Relaxed crystal structures

BaLa2MoO6 (P21), relaxed in r2SCAN:
{"group": "P2_1", "cell": {"a": 5.938, "b": 6.081, "c": 8.561, "beta": 90.7}, "sites": [["Mo", "2a", 0.2404, 0, 0.7647], ["La", "2a", 0.7415, 0.5048, 0.7435], ["La", "2a", 0.7406, 0.0548, -0.004], ["Ba", "2a", 0.767, 0.9674, 0.498], ["O", "2a", 0.8607, 0.4601, 0.0102], ["O", "2a", 0.6836, 0.5174, 0.4637], ["O", "2a", 0.4235, 0.2732, 0.8207], ["O", "2a", 0.0702, 0.7178, 0.723], ["O", "2a", 0.9462, 0.1788, 0.7298], ["O", "2a", 0.5239, 0.8068, 0.8263]]}

K4MoO4 (P-421c), relaxed in r2SCAN:
{"group": "P-42_1c", "cell": {"a": 7.483, "c": 5.805}, "sites": [["Mo", "2a", 0, 0, 0], ["O", "8e", 0.0748, 0.2265, 0.0983], ["K", "8e", 0.4247, 0.2106, 0.9657]]}

K4TiO4 (P-421c), relaxed in r2SCAN:
{"group": "P-42_1c", "cell": {"a": 7.224, "c": 6.292}, "sites": [["Ti", "2a", 0, 0, 0], ["O", "8e", 0.0693, 0.1999, 0.1613], ["K", "8e", 0.4193, 0.2041, 0.9569]]}

Ba3MoO5 (I4/mcm), relaxed in r2SCAN:
{"group": "I4/mcm", "cell": {"a": 7.219, "c": 12.526}, "sites": [["Ba", "4a", 0, 0, 0.25], ["Ba", "8h", 0.6804, 0.1804, 0], ["Mo", "4b", 0, 0.5, 0.25], ["O", "4c", 0, 0, 0], ["O", "16l", 0.1416, 0.6416, 0.1516]]}

Ra2MoO4 (Pnma), relaxed in r2SCAN:
{"group": "Pnma", "cell": {"a": 8.102, "b": 6.222, "c": 10.782}, "sites": [["Ra", "4c", 0.6421, 0.25, 0.4321], ["Ra", "4c", 1.0077, 0.25, 0.704], ["Mo", "4c", 0.2021, 0.25, 0.4164], ["O", "4c", 0.9757, 0.25, 0.4151], ["O", "4c", 0.3351, 0.25, 0.5713], ["O", "8d", 0.2981, -0.0089, 0.3583]]}

Ra2MoO4 (Pnma), relaxed in r2SCAN+U:
{"group": "Pnma", "cell": {"a": 8.059, "b": 6.229, "c": 10.894}, "sites": [["Ra", "4c", 0.6413, 0.25, 0.4348], ["Ra", "4c", 0.0049, 0.25, 0.7042], ["Mo", "4c", 0.2024, 0.25, 0.4177], ["O", "4c", 0.9723, 0.25, 0.4211], ["O", "4c", 0.3278, 0.25, 0.5747], ["O", "8d", 0.3027, 0.9929, 0.3576]]}

Li4MoO4 (Cmcm), relaxed in r2SCAN:
{"group": "Cmcm", "cell": {"a": 8.172, "b": 7.112, "c": 6.333}, "sites": [["Mo", "4c", 0, 0.3485, 0.25], ["O", "8f", 0, 0.21, -0.0091], ["O", "8g", 0.213, 0.467, 0.25], ["Li", "8e", 0.1567, 0, 0], ["Li", "8g", 0.3556, 0.2308, 0.25]]}

Ca2MoO4 (Fd-3m), relaxed in r2SCAN:
{"group": "Fd-3m", "origin": 2, "cell": {"a": 9.226}, "sites": [["Mo", "8a", 0.125, 0.125, 0.125], ["Ca", "16d", 0.5, 0.5, 0.5], ["O", "32e", 0.2466, 0.2466, 0.2466]]}
